Relaxed structures from a DFT study of interstitial H in amorphous InGaZnO4

They can include metastable forms and reference structures, such as a clean host or a free molecule. Learned potentials proposed many of the starting structures, and made any amorphous part.

A periodic cell (Ga24HIn24O96Zn24, charge +1), relaxed in r2SCAN:
169
Lattice="12.9229 0 0 0 12.9229 0 0 0 12.9229" pbc="T T T"
O 5.85 0.818 0.032
Ga 11.218 1.937 0.098
O 8.505 8.323 0.068
O 9.663 2.887 0.23
Ga 6.978 5.023 0.25
Ga 12.737 10.788 0.289
O 8.799 5.489 0.634
In 3.824 0.447 0.678
O 1.55 4.039 0.671
O 11.265 9.85 0.737
O 10.884 0.162 0.886
Ga 9.666 7.089 0.96
O 6.475 10.424 1.013
Ga 3.335 4.197 1.207
O 4.693 8.181 1.294
In 6.788 8.371 1.272
O 3.426 11.106 1.297
O 8.087 12.875 1.393
Ga 0.156 0.691 1.688
O 12.095 2.34 1.72
O 6.878 3.803 1.696
O 0.372 11.764 1.673
Zn 6.634 1.143 1.809
Ga 1.76 6.953 1.842
O 2.061 0.878 1.94
In 9.154 3.912 2.006
In 12.792 4.366 1.969
Ga 5.159 11.041 2.076
O 3.231 5.878 2.173
Ga 9.661 12.87 2.274
O 5.037 12.84 2.432
O 10.361 7.643 2.542
Zn 10.899 9.54 2.618
Zn 2.13 11.797 2.577
O 2.226 8.547 2.663
O 3.627 3.313 2.809
O 0.367 6.28 2.834
O 7.202 7.116 2.794
O 10.935 4.49 2.978
Ga 4.043 8.407 2.97
O 10.291 11.424 3.232
O 9.584 1.462 3.386
O 4.894 9.968 3.514
O 12.721 0.709 3.607
Ga 6.684 3.677 3.599
O 6.519 1.815 3.676
In 2.093 2.174 3.737
Zn 3.813 5.04 3.838
Zn 11.059 6.331 3.806
In 11.441 2.378 3.886
O 0.475 3.448 3.897
O 8.424 4.242 3.936
O 12.265 9.729 4.083
Zn 1.301 9.355 4.164
Zn 5.058 0.599 4.308
Ga 6.324 6.664 4.295
O 1.659 11.261 4.31
O 5.658 4.932 4.376
O 4.591 7.431 4.41
In 12.416 11.854 4.549
O 7.981 9.775 4.68
O 3.252 0.973 4.84
Zn 8.148 1.287 4.758
Zn 0.961 6.315 4.768
Zn 9.201 11.239 4.818
Zn 6.04 10.196 5.036
O 2.72 5.528 5.39
O 10.278 7.573 5.403
O 12.2 5.692 5.481
O 1.552 8.031 5.58
Ga 8.582 8.325 5.63
O 5.071 12.029 5.587
Zn 9.251 3.936 5.652
Zn 11.582 8.954 5.673
O 8.108 12.554 5.844
O 11.036 2.926 5.893
Zn 12.862 3.897 5.94
O 7.155 7.171 5.85
Zn 3.412 7.391 5.917
O 7.811 2.693 6.029
O 10.841 11.713 6.026
In 2.753 12.223 5.962
O 1.741 3.02 6.359
O 0.634 12.789 6.405
Ga 2.878 4.388 6.825
Zn 10.931 6.217 6.844
Zn 6.439 11.997 6.945
O 5.934 9.86 6.953
O 2.519 10.465 7.011
Zn 1.254 9.072 7.246
O 4.557 3.783 7.301
O 12.293 9.595 7.317
O 9.665 4.802 7.438
O 8.68 8.778 7.442
In 9.37 12.385 7.548
In 0.998 1.598 7.744
Ga 7.629 2.2 7.728
O 4.123 7.793 7.694
Zn 4.171 9.932 7.686
In 12.348 11.705 7.748
In 6.611 8.084 7.82
O 2.949 0.626 7.886
O 6.24 0.983 7.966
O 12.76 3.555 8.084
In 10.83 2.807 8.192
O 9.236 1.425 8.274
In 4.439 1.996 8.346
O 2.309 5.4 8.292
O 11.297 7.182 8.43
O 12.036 0.905 8.532
Zn 5.742 4.67 8.604
In 10.394 9.109 8.593
O 6.896 6.203 8.713
O 7.567 11.78 8.664
Ga 8.498 5.153 8.848
O 10.52 11.235 8.827
O 7.443 3.586 8.926
Ga 2.955 7.044 8.905
O 1.428 8.102 8.998
Zn 0.772 4.659 9.266
O 4.294 11.026 9.322
O 0.852 11.73 9.457
Ga 12.683 7.523 9.573
H 8.467 0.878 9.835
In 2.881 12.555 9.816
Ga 6.375 12.828 9.761
O 6.323 8.743 9.921
O 4.655 3.599 9.999
O 1.534 1.481 10.091
O 10.278 3.702 10.107
O 4.808 0.869 10.166
Zn 8.143 10.635 10.151
O 9.064 8.941 10.271
O 11.898 9.007 10.351
In 12.607 0.433 10.52
O 7.798 0.988 10.55
O 8.933 5.95 10.453
O 12.798 5.952 10.518
O 3.754 6.56 10.487
Zn 0.401 10.249 10.542
Ga 5.222 10.063 10.584
Ga 3.634 4.778 10.921
O 1.827 4.32 10.965
In 7.64 7.476 11.007
O 6.434 11.413 11.074
In 8.803 2.755 11.227
O 10.594 1.111 11.314
In 10.769 5.414 11.354
In 5.442 2.367 11.637
O 11.999 11.619 11.66
O 7.03 3.709 11.838
O 4.023 9.303 11.755
In 10.318 9.177 11.945
O 9.067 11.161 11.904
O 2.954 12.282 11.905
In 1.684 2.456 11.999
Ga 0.819 5.449 12.204
Ga 10.344 12.374 12.151
O 1.187 9.937 12.313
O 0.089 1.282 12.535
O 6.34 6.688 12.522
In 4.08 7.202 12.521
O 10.856 7.178 12.455
Ga 2.896 10.53 12.54
O 4.246 4.981 12.671
O 3.599 2.405 12.768
O 12.152 4.645 12.77
O 1.801 6.864 12.9
Zn 7.321 11.825 12.861

A periodic cell (Ga24HIn24O96Zn24, charge +1), relaxed in HSE06:
169
Lattice="12.9229 0 0 0 12.9229 0 0 0 12.9229" pbc="T T T"
O 5.813 0.858 0.041
Ga 11.221 1.929 0.109
O 8.5 8.327 0.067
Ga 6.999 5.024 0.232
O 9.669 2.879 0.251
Ga 12.758 10.775 0.265
O 8.816 5.498 0.619
In 3.816 0.454 0.673
O 1.534 4.048 0.675
O 11.292 9.835 0.711
O 10.895 0.154 0.893
Ga 9.676 7.101 0.946
O 6.474 10.398 1.035
Ga 3.314 4.218 1.208
O 4.703 8.145 1.295
In 6.788 8.352 1.275
O 3.426 11.101 1.291
O 8.101 12.874 1.361
O 0.394 11.762 1.632
Ga 0.146 0.676 1.691
O 12.101 2.331 1.722
O 6.905 3.836 1.69
Zn 6.632 1.109 1.801
Ga 1.752 6.948 1.847
O 2.054 0.875 1.942
In 9.164 3.942 1.997
In 12.792 4.351 1.976
Ga 5.147 11.027 2.076
O 3.218 5.879 2.185
Ga 9.66 12.855 2.268
O 5.028 12.823 2.424
O 10.381 7.642 2.521
Zn 10.902 9.554 2.603
Zn 2.125 11.797 2.57
O 2.229 8.535 2.667
O 3.615 3.323 2.799
O 0.369 6.26 2.839
O 7.21 7.14 2.813
O 10.943 4.478 2.971
Ga 4.044 8.388 2.964
O 10.231 11.385 3.203
O 9.595 1.42 3.4
O 4.894 9.947 3.508
O 12.672 0.668 3.59
Ga 6.702 3.672 3.58
O 6.516 1.814 3.659
In 2.109 2.171 3.709
Zn 3.825 5.043 3.845
Zn 11.079 6.329 3.789
In 11.436 2.354 3.879
O 0.474 3.403 3.891
O 8.443 4.208 3.927
O 12.266 9.76 4.089
Zn 1.3 9.361 4.159
Zn 5.045 0.594 4.299
Ga 6.326 6.663 4.298
O 1.667 11.271 4.313
O 5.678 4.927 4.355
O 4.587 7.411 4.403
In 12.446 11.859 4.601
O 7.977 9.778 4.71
O 3.235 0.973 4.839
Zn 8.143 1.287 4.751
Zn 0.962 6.31 4.783
Zn 9.196 11.245 4.817
Zn 6.031 10.19 5.043
O 2.719 5.513 5.401
O 10.283 7.585 5.399
O 12.201 5.681 5.484
O 1.546 8.036 5.578
Ga 8.583 8.322 5.631
O 5.07 12.03 5.588
Zn 9.261 3.913 5.657
Zn 11.586 8.967 5.671
O 7.154 7.179 5.848
O 11.038 2.907 5.882
Zn 12.844 3.874 5.939
Zn 3.406 7.383 5.915
O 8.112 12.557 5.852
O 7.81 2.688 6.025
O 10.845 11.735 6.027
In 2.753 12.229 5.966
O 1.715 3.022 6.4
O 0.635 12.784 6.427
Ga 2.858 4.383 6.842
Zn 10.925 6.219 6.839
Zn 6.441 12.005 6.945
O 5.929 9.852 6.966
O 2.534 10.475 6.998
Zn 1.257 9.089 7.244
O 4.527 3.771 7.323
O 12.297 9.624 7.312
O 8.69 8.762 7.445
O 9.669 4.796 7.45
In 9.368 12.402 7.539
Ga 7.624 2.207 7.722
O 4.09 7.796 7.698
Zn 4.167 9.925 7.71
In 0.994 1.592 7.766
In 6.633 8.096 7.823
In 12.337 11.717 7.765
O 2.948 0.639 7.907
O 6.239 0.996 7.971
O 12.737 3.541 8.112
In 10.821 2.813 8.217
O 9.237 1.436 8.259
O 2.294 5.405 8.302
In 4.444 1.993 8.36
O 11.309 7.213 8.405
O 12.04 0.9 8.555
Zn 5.731 4.671 8.598
In 10.392 9.115 8.589
O 6.887 6.207 8.681
O 7.572 11.801 8.666
Ga 8.478 5.161 8.838
O 10.499 11.234 8.803
O 7.427 3.601 8.898
Ga 2.934 7.05 8.91
O 1.413 8.108 9
Zn 0.756 4.664 9.27
O 4.278 11.013 9.35
O 0.858 11.741 9.456
Ga 12.671 7.53 9.572
H 8.473 0.921 9.795
In 2.887 12.559 9.823
Ga 6.398 12.845 9.778
O 6.336 8.737 9.926
O 4.638 3.609 10.015
O 1.534 1.48 10.106
O 10.256 3.694 10.136
Zn 8.172 10.659 10.143
O 4.827 0.877 10.167
O 9.073 8.953 10.271
O 11.896 9.018 10.343
O 8.932 5.967 10.431
In 12.623 0.438 10.531
O 7.823 1.01 10.526
O 12.776 5.96 10.516
O 3.725 6.566 10.495
Zn 0.418 10.244 10.524
Ga 5.243 10.065 10.588
Ga 3.609 4.786 10.926
O 1.805 4.329 10.976
In 7.657 7.49 11.014
O 6.456 11.414 11.074
O 10.605 1.109 11.332
In 8.808 2.739 11.266
In 10.757 5.413 11.351
In 5.42 2.384 11.643
O 12.018 11.629 11.653
O 7.033 3.694 11.839
O 4.056 9.307 11.772
In 10.328 9.176 11.933
O 9.102 11.156 11.903
O 2.976 12.282 11.902
In 1.672 2.471 12.001
Ga 0.799 5.461 12.208
Ga 10.371 12.373 12.156
O 1.211 9.941 12.288
O 10.837 7.182 12.426
O 0.089 1.298 12.531
O 6.353 6.68 12.51
In 4.082 7.203 12.515
Ga 2.915 10.534 12.531
O 4.222 4.994 12.671
O 3.573 2.408 12.761
O 12.138 4.671 12.779
O 1.791 6.861 12.91
Zn 7.37 11.746 12.877

A periodic cell (Ga24HIn24O96Zn24, charge -1), relaxed in r2SCAN:
169
Lattice="12.9229 0 0 0 12.9229 0 0 0 12.9229" pbc="T T T"
Ga 11.207 1.973 0.034
O 5.754 0.746 0.101
O 9.724 3.032 0.099
O 8.524 8.361 0.076
Ga 12.759 10.752 0.148
Ga 6.988 5.025 0.238
In 3.774 0.465 0.697
O 1.585 4.001 0.671
O 8.775 5.536 0.708
O 11.305 9.824 0.697
O 10.873 0.204 0.88
Ga 9.68 7.125 0.965
O 6.49 10.499 1.041
Ga 3.377 4.15 1.186
O 8.07 0.165 1.252
In 6.798 8.431 1.275
O 3.434 11.099 1.329
O 4.713 8.149 1.358
O 0.408 11.754 1.519
Ga 0.064 0.648 1.636
O 12.077 2.338 1.685
O 6.889 3.791 1.713
Zn 6.571 1.214 1.833
Ga 1.801 6.909 1.834
O 1.998 0.892 1.912
In 9.154 3.878 1.975
In 12.809 4.336 1.952
Ga 5.166 11.085 2.114
Ga 9.576 0.02 2.223
O 3.258 5.832 2.183
O 10.36 7.685 2.546
Zn 2.087 11.821 2.538
O 4.998 12.868 2.499
O 2.24 8.528 2.629
Zn 10.77 9.651 2.564
O 3.655 3.275 2.806
O 0.386 6.228 2.773
O 10.936 4.476 2.947
O 7.173 7.248 2.869
Ga 4.045 8.442 3.018
O 9.992 11.429 3.123
O 9.528 1.547 3.336
O 12.627 0.665 3.546
O 4.931 9.984 3.544
Ga 6.714 3.72 3.626
O 6.5 1.858 3.715
In 2.1 2.145 3.696
Zn 10.987 6.307 3.795
In 11.422 2.382 3.857
O 0.482 3.399 3.886
O 8.451 4.294 3.934
Zn 3.792 5 3.851
Zn 1.11 9.411 3.91
O 12.099 9.944 3.987
Ga 6.293 6.722 4.335
O 1.648 11.262 4.265
Zn 5.056 0.629 4.357
O 5.65 4.978 4.364
O 4.54 7.489 4.511
Zn 0.909 6.26 4.731
In 12.457 11.91 4.667
O 3.22 0.947 4.838
Zn 8.142 1.312 4.78
O 8.008 9.792 4.77
Zn 9.216 11.282 4.866
Zn 6.069 10.193 5.083
O 0.727 8.099 5.261
O 2.691 5.532 5.389
O 12.155 5.569 5.447
O 10.287 7.524 5.391
Zn 11.791 8.763 5.524
O 5.079 12.048 5.615
Zn 9.276 3.951 5.654
Ga 8.618 8.313 5.661
O 11.043 2.876 5.881
Zn 12.877 3.836 5.94
O 7.151 7.19 5.882
In 2.79 12.156 5.945
O 8.108 12.605 5.881
O 7.806 2.743 6.029
O 10.823 11.858 6.043
Zn 3.489 7.335 6.076
O 1.762 3.016 6.388
O 0.673 12.74 6.421
Zn 10.973 6.201 6.832
O 2.579 10.294 6.816
Ga 2.867 4.41 6.861
H 2.158 7.485 7.036
Zn 1.252 8.924 7.046
O 5.968 9.905 7.009
Zn 6.467 12.005 6.969
O 4.553 3.799 7.32
O 12.324 9.598 7.268
O 9.696 4.804 7.441
O 8.724 8.714 7.478
In 9.398 12.454 7.606
Ga 7.654 2.225 7.734
Zn 4.169 9.846 7.695
In 1.03 1.564 7.763
In 12.369 11.655 7.777
O 2.963 0.58 7.851
O 6.261 1.016 7.948
O 4.382 7.739 7.864
In 6.64 8.088 7.873
O 12.794 3.525 8.102
In 10.86 2.815 8.188
O 9.266 1.492 8.26
In 4.436 1.983 8.341
O 2.346 5.401 8.364
O 11.389 7.175 8.397
O 12.066 0.865 8.536
Zn 5.769 4.676 8.644
In 10.468 9.106 8.564
O 7.609 11.815 8.685
O 6.949 6.201 8.766
O 10.537 11.225 8.819
O 7.474 3.608 8.928
Ga 8.552 5.153 8.88
Ga 2.98 7.096 8.931
Zn 0.802 4.635 9.287
O 1.472 8.197 9.29
O 4.072 10.813 9.38
O 0.892 11.65 9.466
Ga 12.69 7.474 9.635
In 2.899 12.529 9.825
Ga 6.475 12.919 9.76
O 4.704 3.558 10.009
O 6.41 8.799 9.969
O 4.741 0.78 10.092
O 1.541 1.435 10.072
O 10.272 3.711 10.074
Zn 8.119 10.615 10.166
O 9.118 8.951 10.257
O 11.953 9.014 10.346
Zn 0.784 9.933 10.333
In 12.62 0.338 10.513
O 12.796 5.888 10.54
O 8.995 5.979 10.468
O 3.783 6.536 10.516
Ga 5.213 10.056 10.591
O 7.376 1.209 10.788
Ga 3.7 4.745 10.943
O 1.878 4.29 10.972
In 7.692 7.487 11.029
O 6.384 11.438 11.026
In 8.792 2.631 11.085
O 10.549 1.103 11.29
In 10.743 5.33 11.44
In 5.605 2.254 11.582
O 11.921 11.614 11.635
O 7.071 3.758 11.839
O 4.094 9.295 11.844
In 10.371 9.183 11.902
O 9.001 11.19 11.918
O 2.925 12.283 11.936
In 1.719 2.416 11.978
Ga 0.863 5.414 12.2
O 1.245 9.897 12.244
Ga 10.297 12.382 12.152
O 0.065 1.299 12.476
O 6.367 6.725 12.543
In 4.123 7.193 12.543
O 10.856 7.156 12.452
Ga 2.929 10.53 12.564
O 3.641 2.418 12.733
O 4.295 4.989 12.696
O 12.199 4.621 12.78
Zn 7.216 11.961 12.811
O 1.836 6.835 12.895

A periodic cell (Ga24HIn24O96Zn24, charge -1), relaxed in HSE06:
169
Lattice="12.9229 0 0 0 12.9229 0 0 0 12.9229" pbc="T T T"
Ga 11.203 1.965 0.049
O 5.74 0.771 0.101
O 9.707 2.997 0.146
O 8.516 8.364 0.077
Ga 12.776 10.748 0.13
Ga 7.004 5.032 0.231
In 3.773 0.47 0.683
O 1.567 4.008 0.67
O 8.792 5.545 0.691
O 11.327 9.815 0.673
O 10.885 0.194 0.893
Ga 9.687 7.135 0.949
O 6.481 10.483 1.049
O 8.079 0.158 1.237
Ga 3.353 4.17 1.187
In 6.795 8.424 1.276
O 3.434 11.095 1.324
O 4.718 8.125 1.352
O 0.424 11.755 1.491
Ga 0.054 0.636 1.641
O 12.086 2.331 1.686
O 6.91 3.829 1.714
Zn 6.574 1.187 1.83
Ga 1.792 6.906 1.835
O 1.995 0.889 1.907
In 9.161 3.914 1.973
In 12.802 4.327 1.955
Ga 5.155 11.074 2.114
Ga 9.575 0.002 2.221
O 3.245 5.834 2.191
O 10.38 7.678 2.524
Zn 10.776 9.655 2.546
Zn 2.085 11.828 2.531
O 4.991 12.857 2.486
O 2.241 8.52 2.628
O 3.637 3.286 2.797
O 0.39 6.21 2.777
O 10.942 4.466 2.947
O 7.173 7.266 2.873
Ga 4.045 8.428 3.008
O 9.919 11.382 3.085
O 9.544 1.495 3.362
O 12.593 0.635 3.535
O 4.936 9.965 3.535
Ga 6.727 3.716 3.614
O 6.498 1.858 3.702
In 2.107 2.143 3.667
Zn 11.008 6.31 3.788
In 11.418 2.362 3.851
O 0.478 3.362 3.879
O 8.467 4.259 3.932
Zn 3.804 5.006 3.854
Zn 1.102 9.422 3.891
O 12.097 9.975 3.984
Zn 5.04 0.626 4.343
O 5.668 4.977 4.346
Ga 6.295 6.724 4.331
O 1.652 11.274 4.264
O 4.535 7.473 4.499
Zn 0.911 6.269 4.744
In 12.484 11.917 4.701
O 3.202 0.952 4.831
Zn 8.138 1.312 4.78
O 8.009 9.791 4.808
Zn 9.22 11.282 4.857
Zn 6.066 10.188 5.088
O 0.723 8.114 5.245
O 2.694 5.517 5.399
O 10.292 7.536 5.39
O 12.163 5.568 5.457
Zn 11.794 8.786 5.519
O 5.076 12.053 5.614
Zn 9.286 3.92 5.665
Ga 8.617 8.307 5.675
O 11.047 2.864 5.87
Zn 12.859 3.817 5.937
O 7.142 7.201 5.876
In 2.791 12.168 5.946
O 8.116 12.601 5.885
O 7.802 2.735 6.034
O 10.832 11.868 6.039
Zn 3.502 7.318 6.083
O 1.732 3.017 6.428
O 0.676 12.734 6.444
Zn 10.967 6.207 6.831
O 2.597 10.314 6.81
Ga 2.849 4.402 6.873
H 2.144 7.484 7.03
Zn 1.263 8.95 7.015
O 5.967 9.905 7.02
Zn 6.474 12.014 6.965
O 4.524 3.778 7.337
O 12.331 9.617 7.267
O 9.701 4.799 7.457
O 8.727 8.68 7.494
In 9.406 12.464 7.59
Ga 7.656 2.224 7.739
Zn 4.169 9.853 7.715
In 1.024 1.558 7.785
In 12.367 11.658 7.796
O 2.959 0.589 7.865
O 4.368 7.745 7.871
In 6.637 8.091 7.874
O 6.261 1.022 7.953
O 12.772 3.508 8.135
O 9.279 1.498 8.232
In 10.849 2.826 8.223
In 4.439 1.972 8.349
O 2.336 5.407 8.365
O 11.399 7.196 8.386
O 12.075 0.854 8.56
Zn 5.756 4.662 8.639
In 10.465 9.106 8.561
O 6.927 6.196 8.721
O 7.623 11.839 8.688
O 10.523 11.217 8.791
O 7.465 3.617 8.908
Ga 8.52 5.168 8.861
Ga 2.971 7.098 8.935
Zn 0.794 4.64 9.289
O 1.471 8.193 9.298
O 4.075 10.814 9.404
O 0.9 11.656 9.471
Ga 12.689 7.487 9.631
Ga 6.487 0.004 9.768
In 2.907 12.532 9.831
O 4.691 3.558 10.024
O 6.412 8.78 9.974
O 4.75 0.777 10.088
O 1.547 1.43 10.086
O 10.264 3.698 10.119
Zn 8.155 10.646 10.162
O 9.126 8.965 10.261
O 11.954 9.025 10.339
Zn 0.799 9.929 10.322
O 8.983 5.992 10.443
In 12.636 0.346 10.524
O 12.785 5.9 10.536
O 3.765 6.532 10.521
Ga 5.234 10.054 10.594
O 7.372 1.24 10.773
O 1.861 4.295 10.981
Ga 3.683 4.744 10.951
In 7.71 7.505 11.042
O 6.407 11.435 11.023
In 8.792 2.634 11.138
O 10.544 1.104 11.314
In 10.745 5.352 11.41
In 5.601 2.259 11.578
O 11.939 11.631 11.634
O 7.068 3.754 11.849
In 10.382 9.189 11.892
O 4.117 9.297 11.851
O 9.03 11.19 11.922
O 2.949 12.278 11.934
In 1.712 2.426 11.978
Ga 0.847 5.421 12.205
O 1.264 9.906 12.23
Ga 10.319 12.384 12.163
O 10.833 7.168 12.419
O 0.059 1.32 12.466
O 6.376 6.719 12.533
In 4.128 7.192 12.534
Ga 2.946 10.529 12.558
O 3.622 2.416 12.725
O 4.27 5 12.698
O 12.177 4.657 12.789
Zn 7.241 11.92 12.823
O 1.826 6.831 12.901

A periodic cell (Ga24HIn24O96Zn24, charge -1), relaxed in r2SCAN:
169
Lattice="12.9229 0 0 0 12.9229 0 0 0 12.9229" pbc="T T T"
O 1.844 6.855 0.02
O 5.876 0.702 0.081
O 12.157 4.764 0.085
Ga 7.003 4.979 0.209
O 8.517 8.359 0.154
Ga 12.818 10.782 0.32
O 9.665 2.709 0.354
O 8.833 5.463 0.642
In 3.834 0.441 0.67
O 1.594 4.032 0.722
O 11.411 9.766 0.801
O 10.994 0.134 1.034
Ga 9.647 7.078 1.024
O 6.476 10.434 1.066
Ga 3.404 4.146 1.197
O 4.682 8.128 1.299
In 6.756 8.37 1.279
O 3.434 11.115 1.303
O 8.119 12.876 1.454
Ga 12.812 0.732 1.572
O 12.082 2.494 1.708
O 6.816 3.819 1.704
O 0.382 11.821 1.67
O 1.968 0.933 1.823
Zn 6.635 1.072 1.891
Ga 1.829 6.946 1.873
In 9.178 3.861 2.014
In 12.883 4.436 2.137
Ga 5.141 11.045 2.116
O 3.261 5.822 2.23
Ga 9.694 0.028 2.334
Zn 2.104 11.915 2.544
O 5.01 12.839 2.49
O 10.343 7.663 2.589
O 7.173 6.994 2.71
O 2.251 8.552 2.687
Zn 10.946 9.553 2.66
O 3.695 3.286 2.838
O 0.412 6.358 2.89
Ga 4.053 8.38 2.975
O 10.921 4.555 3.05
O 10.279 11.419 3.231
O 9.557 1.457 3.548
O 4.941 9.906 3.517
O 12.647 0.746 3.553
In 2.053 2.131 3.621
Ga 6.637 3.654 3.555
O 6.499 1.809 3.776
In 11.418 2.441 3.886
O 8.389 4.13 3.936
Zn 3.82 4.983 3.898
Zn 11.07 6.4 3.876
O 0.505 3.458 3.966
O 12.32 9.776 4.092
Ga 6.344 6.652 4.248
Zn 1.332 9.385 4.191
O 1.701 11.297 4.278
Zn 5.01 0.595 4.363
O 4.599 7.345 4.381
In 12.449 11.893 4.527
O 5.723 4.871 4.607
O 7.944 9.722 4.74
Zn 9.082 11.246 4.686
O 3.178 0.963 4.805
Zn 0.979 6.354 4.817
Zn 8.09 1.44 5.004
Zn 6.011 10.135 5.092
O 2.704 5.488 5.413
O 10.343 7.757 5.434
O 12.219 5.742 5.499
O 1.634 8.045 5.585
O 5.003 11.959 5.577
Zn 9.211 4.016 5.679
Ga 8.593 8.313 5.719
Zn 11.405 9.355 5.732
O 8.043 12.52 5.741
O 7.175 7.138 5.779
O 10.975 2.961 5.888
Zn 3.441 7.334 5.917
O 10.819 11.421 6.002
In 2.734 12.219 5.983
Zn 12.751 3.936 6.064
O 7.612 2.956 6.318
O 1.553 3.006 6.447
O 0.567 12.722 6.393
Zn 6.207 4.393 6.749
Ga 2.784 4.302 6.829
Zn 11.017 6.407 6.855
Zn 6.393 12 6.915
O 4.44 3.58 7.007
O 5.924 9.711 6.974
O 2.52 10.434 7.003
O 9.639 5.118 7.21
Zn 1.256 9.032 7.26
O 12.319 9.552 7.424
In 9.293 12.203 7.476
O 8.654 8.577 7.562
O 4.154 7.662 7.688
Zn 4.161 9.851 7.676
O 9.224 1.274 7.781
In 0.999 1.54 7.806
In 6.544 7.853 7.822
In 12.329 11.658 7.804
O 2.964 0.622 7.855
O 6.252 0.798 7.893
Ga 7.624 2.195 8.123
In 10.718 2.667 8.119
O 6.836 5.732 8.123
O 12.564 3.59 8.187
O 2.248 5.294 8.316
In 4.561 2 8.375
O 12.011 0.867 8.492
H 6.418 3.195 8.596
O 11.365 7.132 8.575
Ga 8.515 5.192 8.683
In 10.393 9.013 8.68
O 7.595 11.644 8.653
O 10.464 11.143 8.832
Ga 2.975 6.912 8.895
O 1.493 8.033 8.991
O 8.898 3.4 9.14
Zn 0.7 4.592 9.363
O 4.211 10.822 9.361
O 0.833 11.753 9.457
Ga 12.774 7.544 9.676
Ga 6.457 12.788 9.713
In 2.914 12.5 9.778
O 6.282 8.48 9.909
O 4.774 0.652 10.103
O 1.496 1.435 10.066
O 4.457 3.288 10.109
Zn 8.384 10.821 10.234
O 8.951 6.045 10.275
O 7.395 1.311 10.432
O 9.096 9.014 10.382
O 11.944 9.017 10.436
In 12.49 0.52 10.533
O 3.75 6.47 10.49
Ga 5.32 9.958 10.533
Zn 0.388 10.331 10.595
O 12.847 5.977 10.652
Ga 3.709 4.678 10.911
O 10.908 3.525 11.03
O 1.835 4.287 11.015
O 6.52 11.316 11.044
O 10.403 0.91 11.069
In 7.744 7.531 11.113
In 8.931 2.567 11.209
In 10.766 5.549 11.342
In 5.657 2.188 11.516
O 7.129 3.695 11.823
O 4.13 9.282 11.797
O 12.052 11.681 11.75
O 2.927 12.283 11.904
In 1.815 2.374 11.957
In 10.353 9.268 12.044
O 9.15 11.215 12.057
Ga 0.894 5.389 12.295
O 1.251 9.927 12.317
Ga 10.399 12.51 12.309
O 12.877 1.575 12.416
O 6.395 6.687 12.534
In 4.11 7.171 12.484
O 10.796 7.226 12.485
Ga 2.968 10.523 12.518
O 4.28 4.99 12.677
O 3.689 2.399 12.811
Ga 11.474 2.881 12.797
Zn 7.298 11.85 12.891
